Relaxed structures: P-3m1 PtSe2(0001) on Fd-3m ZrMo2(111)

9 cells of PtSe2(0001) on 4 of ZrMo2(111), with [2-1-10] along [10-1]; the film is strained by −4.1% and −4.1% in the plane and +6.6% along its normal. The learned potential PET-MAD placed the film on the substrate, for up to three pairs of terminations. DFT then relaxed up to 6 Å on each side of the interface, with the rest of the substrate held and the rest of the film rigid, and the same atoms of each slab alone.

The interface (48 Mo, 27 Pt, 54 Se and 24 Zr atoms), relaxed in r2SCAN+rVV10:
153
Lattice="10.7296 0 0 -5.3648 9.2921 0 0 0 43.2" pbc="T T F"
Mo -0.004 0.011 7.506
Mo 5.361 0.011 7.506
Mo -2.686 4.657 7.506
Mo 2.679 4.657 7.506
Zr 0.005 3.111 7.92
Zr 5.37 3.111 7.92
Zr -2.678 7.756 7.92
Zr 2.687 7.756 7.92
Mo 1.358 0.786 9.405
Mo 4.015 0.787 9.409
Mo 6.723 0.786 9.405
Mo 9.38 0.787 9.409
Mo 2.686 3.085 9.406
Mo 8.051 3.085 9.406
Mo -1.325 5.433 9.405
Mo 1.333 5.433 9.409
Mo 4.04 5.433 9.405
Mo 6.698 5.433 9.409
Mo 0.004 7.731 9.406
Mo 5.368 7.731 9.406
Zr 0.001 3.102 11.039
Zr 5.365 3.102 11.039
Zr -2.682 7.748 11.039
Zr 2.683 7.748 11.039
Mo 2.684 1.551 11.566
Mo 8.049 1.551 11.566
Mo 0.001 6.197 11.566
Mo 5.366 6.197 11.566
Zr 0.001 0.002 12.139
Zr 5.366 0.002 12.139
Zr -2.682 4.648 12.139
Zr 2.683 4.648 12.139
Mo 2.682 0 13.757
Mo 8.047 0 13.757
Mo -1.341 2.323 13.757
Mo 1.341 2.323 13.757
Mo 4.024 2.323 13.757
Mo 6.706 2.323 13.757
Mo 0 4.646 13.757
Mo 5.365 4.646 13.757
Mo -4.024 6.969 13.757
Mo -1.341 6.969 13.757
Mo 1.341 6.969 13.757
Mo 4.024 6.969 13.757
Zr 8.035 4.649 15.408
Zr 2.687 4.659 15.39
Zr 0.005 9.287 15.375
Zr 5.367 9.27 15.411
Mo 0.001 3.096 15.867
Mo 5.372 3.085 15.982
Mo -2.68 7.735 15.987
Mo 2.687 7.738 15.982
Zr 2.696 1.54 16.505
Zr 8.051 1.536 16.522
Zr 0.005 6.203 16.516
Zr 5.371 6.197 16.507
Mo 0.027 1.631 18.012
Mo 3.975 3.926 18.033
Mo 5.395 1.458 18.107
Mo -1.325 3.888 18.093
Mo 1.335 3.906 18.108
Mo 6.766 3.921 18.12
Mo -2.739 6.133 18.131
Mo 2.718 6.138 18.135
Mo -1.263 8.545 18.097
Mo 1.265 8.527 18.123
Mo -4.093 8.522 18.183
Mo 4.113 8.499 18.174
Zr 8.171 1.489 19.804
Zr 2.644 1.571 19.772
Zr -0.043 6.122 19.835
Zr 5.327 6.107 19.796
Se 5.257 3.08 20.102
Se -2.52 7.814 20.218
Se 2.58 7.83 20.223
Se 0.056 0.643 20.377
Se -1.76 4.039 20.582
Se 1.634 4.058 20.614
Pt 3.265 5.666 21.546
Pt 7.378 5.668 21.53
Se 7.11 1.208 22.321
Se 3.508 1.202 22.354
Se -0.029 7.223 22.41
Se 5.298 6.848 22.509
Pt 4.938 9.287 22.853
Pt 5.322 2.766 22.977
Pt 8.876 2.337 23.63
Se 3.47 4.233 23.563
Se 7.189 4.213 23.556
Pt 1.851 2.362 23.731
Pt -1.857 8.424 23.761
Pt 1.723 8.436 23.753
Pt -0.046 5.267 23.966
Se 1.432 0.099 24.523
Se 8.945 0.203 24.845
Se -0.032 3.168 25.038
Se -1.891 6.397 25.041
Se 1.797 6.405 25.048
Se 5.291 0.187 25.155
Se -0.034 1.085 27.528
Se 3.543 1.085 27.528
Se 7.12 1.085 27.528
Se -1.822 4.183 27.528
Se 1.755 4.183 27.528
Se 5.331 4.183 27.528
Se -3.61 7.28 27.528
Se -0.034 7.28 27.528
Se 3.543 7.28 27.528
Pt 1.754 2.117 28.927
Pt 5.33 2.117 28.927
Pt 8.907 2.117 28.927
Pt -0.035 5.215 28.927
Pt 3.542 5.215 28.927
Pt 7.118 5.215 28.927
Pt -1.823 8.312 28.927
Pt 1.754 8.312 28.927
Pt 5.33 8.312 28.927
Se 1.753 0.053 30.328
Se 5.33 0.053 30.328
Se 8.906 0.053 30.328
Se -0.035 3.151 30.328
Se 3.542 3.151 30.328
Se 7.118 3.151 30.328
Se -1.823 6.248 30.328
Se 1.753 6.248 30.328
Se 5.33 6.248 30.328
Se -0.03 1.086 33.18
Se 3.547 1.086 33.18
Se 7.123 1.086 33.18
Se -1.818 4.183 33.18
Se 1.758 4.183 33.18
Se 5.335 4.183 33.18
Se -3.607 7.28 33.18
Se -0.03 7.28 33.18
Se 3.547 7.28 33.18
Pt 1.76 2.118 34.561
Pt 5.337 2.118 34.561
Pt 8.913 2.118 34.561
Pt -0.028 5.215 34.561
Pt 3.549 5.215 34.561
Pt 7.125 5.215 34.561
Pt -1.816 8.312 34.561
Pt 1.76 8.312 34.561
Pt 5.337 8.312 34.561
Se 1.76 0.053 35.967
Se 5.337 0.053 35.967
Se 8.914 0.053 35.967
Se -0.028 3.15 35.967
Se 3.549 3.15 35.967
Se 7.125 3.15 35.967
Se -1.816 6.248 35.967
Se 1.76 6.248 35.967
Se 5.337 6.248 35.967

The strained slab of P-3m1 PtSe2(0001) alone (27 Pt and 54 Se atoms), relaxed in r2SCAN+rVV10:
81
Lattice="10.7296 0 0 -5.3648 9.2921 0 0 0 28" pbc="T T F"
Se -0.156 1.03 6.927
Se 3.421 1.03 6.927
Se 6.997 1.03 6.927
Se -1.944 4.127 6.927
Se 1.632 4.127 6.927
Se 5.209 4.127 6.927
Se -3.732 7.225 6.927
Se -0.156 7.225 6.927
Se 3.421 7.225 6.927
Pt 1.633 2.062 8.319
Pt 5.209 2.062 8.319
Pt 8.786 2.062 8.319
Pt -0.156 5.16 8.319
Pt 3.42 5.16 8.319
Pt 6.998 5.16 8.319
Pt -1.944 8.257 8.319
Pt 1.632 8.257 8.319
Pt 5.209 8.257 8.319
Se -0.156 3.095 9.694
Se 3.42 3.095 9.694
Se 6.997 3.095 9.694
Se -1.944 6.193 9.694
Se 1.632 6.192 9.694
Se 5.209 6.192 9.693
Se -3.733 9.29 9.694
Se -0.156 9.29 9.694
Se 3.42 9.29 9.693
Se -0.16 1.033 12.599
Se 3.417 1.033 12.599
Se 6.993 1.033 12.599
Se -1.948 4.13 12.599
Se 1.629 4.13 12.599
Se 5.205 4.13 12.599
Se -3.736 7.228 12.599
Se -0.16 7.228 12.599
Se 3.417 7.228 12.599
Pt 1.628 2.065 13.998
Pt 5.204 2.065 13.998
Pt 8.781 2.065 13.998
Pt -0.161 5.162 13.998
Pt 3.416 5.162 13.998
Pt 6.992 5.162 13.998
Pt -1.949 8.259 13.998
Pt 1.628 8.259 13.998
Pt 5.204 8.259 13.998
Se 1.627 0 15.399
Se 5.204 0 15.399
Se 8.78 0 15.399
Se -0.161 3.098 15.399
Se 3.416 3.098 15.399
Se 6.992 3.098 15.399
Se -1.949 6.195 15.399
Se 1.627 6.195 15.399
Se 5.204 6.195 15.399
Se -0.156 1.033 18.25
Se 3.421 1.033 18.25
Se 6.997 1.033 18.25
Se -1.944 4.13 18.25
Se 1.632 4.13 18.25
Se 5.209 4.13 18.25
Se -3.733 7.228 18.25
Se -0.156 7.228 18.25
Se 3.421 7.228 18.25
Pt 1.634 2.065 19.632
Pt 5.211 2.065 19.632
Pt 8.787 2.065 19.632
Pt -0.154 5.162 19.632
Pt 3.422 5.162 19.632
Pt 6.999 5.162 19.632
Pt -1.942 8.26 19.632
Pt 1.634 8.26 19.632
Pt 5.211 8.26 19.632
Se 1.634 0 21.038
Se 5.211 0 21.038
Se 8.787 0 21.038
Se -0.154 3.098 21.038
Se 3.423 3.098 21.038
Se 6.999 3.098 21.038
Se -1.942 6.195 21.038
Se 1.634 6.195 21.038
Se 5.211 6.195 21.038

The interface (48 Mo, 27 Pt, 54 Se and 24 Zr atoms), relaxed in r2SCAN+rVV10:
153
Lattice="10.7296 0 0 -5.3648 9.2921 0 0 0 40.96" pbc="T T F"
Zr 2.689 1.557 6.68
Zr 8.054 1.557 6.68
Zr 0.007 6.203 6.68
Zr 5.372 6.203 6.68
Mo 0.005 -0.001 7.153
Mo 5.369 -0.001 7.153
Mo -2.678 4.645 7.153
Mo 2.687 4.645 7.153
Zr 0.008 3.098 7.619
Zr 5.372 3.098 7.619
Zr -2.675 7.744 7.619
Zr 2.69 7.744 7.619
Mo 1.349 0.776 9.219
Mo 4.027 0.776 9.222
Mo 6.714 0.776 9.219
Mo 9.392 0.776 9.222
Mo 2.687 3.094 9.22
Mo 8.052 3.094 9.22
Mo -1.334 5.422 9.219
Mo 1.345 5.422 9.222
Mo 4.031 5.422 9.219
Mo 6.71 5.422 9.222
Mo 0.004 7.74 9.22
Mo 5.369 7.74 9.22
Zr 0.002 3.099 10.852
Zr 5.366 3.099 10.852
Zr -2.681 7.745 10.852
Zr 2.684 7.745 10.852
Mo 2.683 1.549 11.379
Mo 8.047 1.549 11.379
Mo 0 6.195 11.379
Mo 5.365 6.195 11.379
Zr 0 0 11.931
Zr 5.365 0 11.931
Zr -2.682 4.646 11.931
Zr 2.682 4.646 11.931
Mo 2.671 0.002 13.588
Mo 8.049 0.011 13.581
Mo 1.343 2.312 13.585
Mo 4.012 2.32 13.585
Mo 6.696 2.321 13.584
Mo 9.375 2.308 13.587
Mo -0.015 4.624 13.555
Mo 5.356 4.644 13.589
Mo -1.359 6.965 13.554
Mo 1.342 6.969 13.557
Mo 4.033 6.96 13.574
Mo 6.691 6.966 13.591
Zr 5.354 0 15.202
Zr 2.667 4.633 15.204
Zr 8.017 4.631 15.218
Zr -5.364 9.29 15.297
Mo 2.667 7.733 15.723
Mo -0.015 3.072 15.767
Mo 5.347 3.088 15.797
Mo -2.714 7.745 15.772
Zr -0.026 6.179 16.157
Zr 2.672 1.536 16.389
Zr 8.049 1.536 16.394
Zr 5.353 6.199 16.396
Mo 3.999 8.505 17.849
Mo 5.367 1.403 17.875
Mo -1.405 3.887 17.916
Mo 1.352 3.857 17.931
Mo 3.897 3.921 17.866
Mo 6.774 3.897 17.922
Mo -2.725 6.118 17.906
Mo 2.654 6.167 17.907
Mo -1.335 8.505 17.88
Mo 1.293 8.512 17.948
Mo 0.056 1.55 17.988
Mo -4.017 8.533 18.061
Se -0.009 6.178 18.858
Se 5.223 3.022 19.898
Se 5.099 9.205 20.107
Se 1.551 3.055 20.328
Se 8.809 3.119 20.297
Se 7.069 6.1 20.284
Se -1.962 9.151 20.287
Se 3.277 6.112 20.383
Se 1.545 9.109 20.395
Pt 3.36 1.963 21.678
Pt 6.962 1.978 21.673
Pt 5.165 5.08 21.674
Pt -3.751 8.148 21.729
Pt -0.208 1.991 21.767
Pt -1.872 5.141 21.836
Pt 3.371 8.159 21.821
Pt 1.486 5.11 21.864
Pt -0.227 8.058 21.864
Se 5.153 1.012 23.033
Se 3.433 3.994 23.025
Se 6.916 4.021 23.021
Se 1.528 0.884 23.149
Se 8.762 0.951 23.145
Se 5.209 7.166 23.132
Se -0.209 4.01 23.215
Se -2.02 7.141 23.212
Se 1.569 7.132 23.234
Se 1.582 2.971 25.948
Se 5.159 2.971 25.948
Se 8.735 2.971 25.948
Se -0.206 6.069 25.948
Se 3.37 6.069 25.948
Se 6.947 6.069 25.948
Se -1.995 9.166 25.948
Se 1.582 9.166 25.948
Se 5.158 9.166 25.948
Pt -0.206 1.938 27.347
Pt 3.37 1.938 27.347
Pt 6.947 1.938 27.347
Pt -1.995 5.035 27.347
Pt 1.582 5.035 27.347
Pt 5.158 5.035 27.347
Pt -3.783 8.133 27.347
Pt -0.206 8.133 27.347
Pt 3.37 8.133 27.347
Se 1.581 0.905 28.748
Se 5.158 0.905 28.748
Se 8.734 0.905 28.748
Se -0.207 4.003 28.748
Se 3.369 4.003 28.748
Se 6.946 4.003 28.748
Se -1.995 7.1 28.748
Se 1.581 7.1 28.748
Se 5.158 7.1 28.748
Se 1.584 2.974 31.6
Se 5.16 2.974 31.6
Se 8.737 2.974 31.6
Se -0.205 6.072 31.6
Se 3.372 6.072 31.6
Se 6.948 6.072 31.6
Se -1.993 9.169 31.6
Se 1.584 9.169 31.6
Se 5.16 9.169 31.6
Pt -0.203 1.944 32.981
Pt 3.373 1.944 32.981
Pt 6.95 1.944 32.981
Pt -1.992 5.041 32.981
Pt 1.585 5.041 32.981
Pt 5.161 5.041 32.981
Pt -3.78 8.138 32.981
Pt -0.203 8.138 32.981
Pt 3.373 8.138 32.981
Se 1.585 0.911 34.388
Se 5.161 0.911 34.388
Se 8.738 0.911 34.388
Se -0.204 4.009 34.388
Se 3.373 4.009 34.388
Se 6.95 4.009 34.388
Se -1.992 7.106 34.388
Se 1.585 7.106 34.388
Se 5.161 7.106 34.388

The interface (48 Mo, 27 Pt, 54 Se and 24 Zr atoms), relaxed in r2SCAN+rVV10:
153
Lattice="10.7296 0 0 -5.3648 9.2921 0 0 0 40.32" pbc="T T F"
Mo 1.292 0.746 6.624
Mo 4.067 0.745 6.62
Mo 6.657 0.746 6.624
Mo 9.432 0.745 6.62
Mo 2.677 3.151 6.632
Mo 8.042 3.151 6.632
Mo -1.391 5.392 6.624
Mo 1.385 5.391 6.62
Mo 3.974 5.392 6.624
Mo 6.75 5.391 6.62
Mo -0.005 7.797 6.632
Mo 5.359 7.797 6.632
Zr -0.001 3.099 8.076
Zr 5.364 3.099 8.076
Zr -2.683 7.745 8.076
Zr 2.681 7.745 8.076
Mo 2.682 1.55 8.661
Mo 8.047 1.55 8.661
Mo 0 6.196 8.661
Mo 5.364 6.196 8.661
Zr 5.362 0.002 9.218
Zr 10.727 0.002 9.218
Zr 2.68 4.648 9.218
Zr 8.045 4.648 9.218
Mo -1.34 2.323 10.812
Mo 1.339 2.323 10.812
Mo 4.025 2.323 10.812
Mo 6.704 2.323 10.812
Mo -0.002 4.641 10.808
Mo 5.363 4.641 10.808
Mo -4.023 6.969 10.812
Mo -1.343 6.969 10.812
Mo 1.342 6.969 10.812
Mo 4.022 6.969 10.812
Mo -2.684 9.287 10.808
Mo 2.681 9.287 10.808
Zr 0 0 12.454
Zr 5.365 0 12.454
Zr -2.682 4.646 12.454
Zr 2.682 4.646 12.454
Mo 0.007 3.098 13.021
Mo 5.361 3.089 13.002
Mo 2.676 7.75 12.983
Mo -2.675 7.759 13.003
Zr 8.047 1.548 13.525
Zr -0.006 6.195 13.548
Zr 5.38 6.204 13.507
Zr 2.682 1.556 13.579
Mo 2.689 6.214 15.133
Mo 4.026 8.539 15.135
Mo -0.005 1.56 15.226
Mo 5.381 1.569 15.224
Mo -1.328 3.872 15.216
Mo 1.322 3.863 15.233
Mo 4.037 3.877 15.184
Mo 6.724 3.87 15.167
Mo -2.659 6.222 15.189
Mo 1.329 8.533 15.175
Mo -3.997 8.569 15.207
Mo -1.319 8.556 15.234
Zr 5.373 6.259 16.621
Zr 8.072 1.488 16.713
Zr 2.721 1.588 16.844
Zr 0.013 6.253 16.756
Mo 2.615 4.705 17.23
Mo 8.023 4.668 17.385
Mo 5.304 9.234 17.393
Mo 5.492 0.081 17.473
Zr 2.752 7.703 17.766
Zr 5.455 3.235 17.887
Zr -2.677 7.703 17.896
Zr -0.041 3.24 18.148
Se 6.207 5.55 18.996
Se 1.335 1.129 19.083
Se 8.087 2.64 19.057
Se -1.067 5.582 19.077
Se 4.416 1.356 19.479
Se 0.775 7.921 19.522
Se 2.227 4.428 19.747
Se 4.465 8.388 19.761
Se -2.524 8.057 20.608
Pt 4.295 3.514 20.789
Pt 6.284 0.589 21.033
Pt 2.463 6.637 20.991
Pt 6.168 6.83 21.155
Pt 8.517 3.197 21.425
Pt 0.566 3.307 21.572
Pt 9.83 0.829 21.747
Se 4.329 5.542 22.142
Se 6.183 2.746 22.184
Pt -1.14 7.049 22.438
Se 2.602 8.709 22.393
Se -2.916 5.39 22.458
Se 0.801 5.651 22.625
Pt 2.792 0.181 22.655
Se 2.641 2.563 22.805
Se -4.794 8.544 22.952
Se -0.253 9.186 23.076
Se -0.879 2.61 23.332
Se 0.783 1.53 25.865
Se 4.359 1.53 25.865
Se 7.936 1.53 25.865
Se -1.006 4.628 25.865
Se 2.571 4.628 25.865
Se 6.147 4.628 25.865
Se -2.794 7.725 25.865
Se 0.783 7.725 25.865
Se 4.359 7.725 25.865
Pt 2.571 0.497 27.265
Pt 6.148 0.497 27.265
Pt 9.724 0.497 27.265
Pt 0.783 3.594 27.265
Pt 4.359 3.594 27.265
Pt 7.936 3.594 27.265
Pt -1.006 6.691 27.265
Pt 2.571 6.691 27.265
Pt 6.148 6.691 27.265
Se -1.006 2.562 28.666
Se 2.57 2.562 28.666
Se 6.147 2.562 28.666
Se -2.795 5.659 28.666
Se 0.782 5.659 28.666
Se 4.359 5.659 28.666
Se -4.583 8.756 28.666
Se -1.006 8.756 28.666
Se 2.57 8.756 28.666
Se 0.784 1.533 31.517
Se 4.361 1.533 31.517
Se 7.937 1.533 31.517
Se -1.004 4.631 31.517
Se 2.573 4.631 31.517
Se 6.149 4.631 31.517
Se -2.792 7.728 31.517
Se 0.784 7.728 31.517
Se 4.361 7.728 31.517
Pt 2.574 0.502 32.898
Pt 6.151 0.502 32.898
Pt 9.727 0.502 32.898
Pt 0.786 3.6 32.898
Pt 4.362 3.6 32.898
Pt 7.939 3.6 32.898
Pt -1.003 6.697 32.898
Pt 2.574 6.697 32.898
Pt 6.151 6.697 32.898
Se -1.003 2.568 34.305
Se 2.574 2.568 34.305
Se 6.15 2.568 34.305
Se -2.791 5.665 34.305
Se 0.786 5.665 34.305
Se 4.362 5.665 34.305
Se -4.579 8.762 34.305
Se -1.003 8.762 34.305
Se 2.574 8.762 34.305
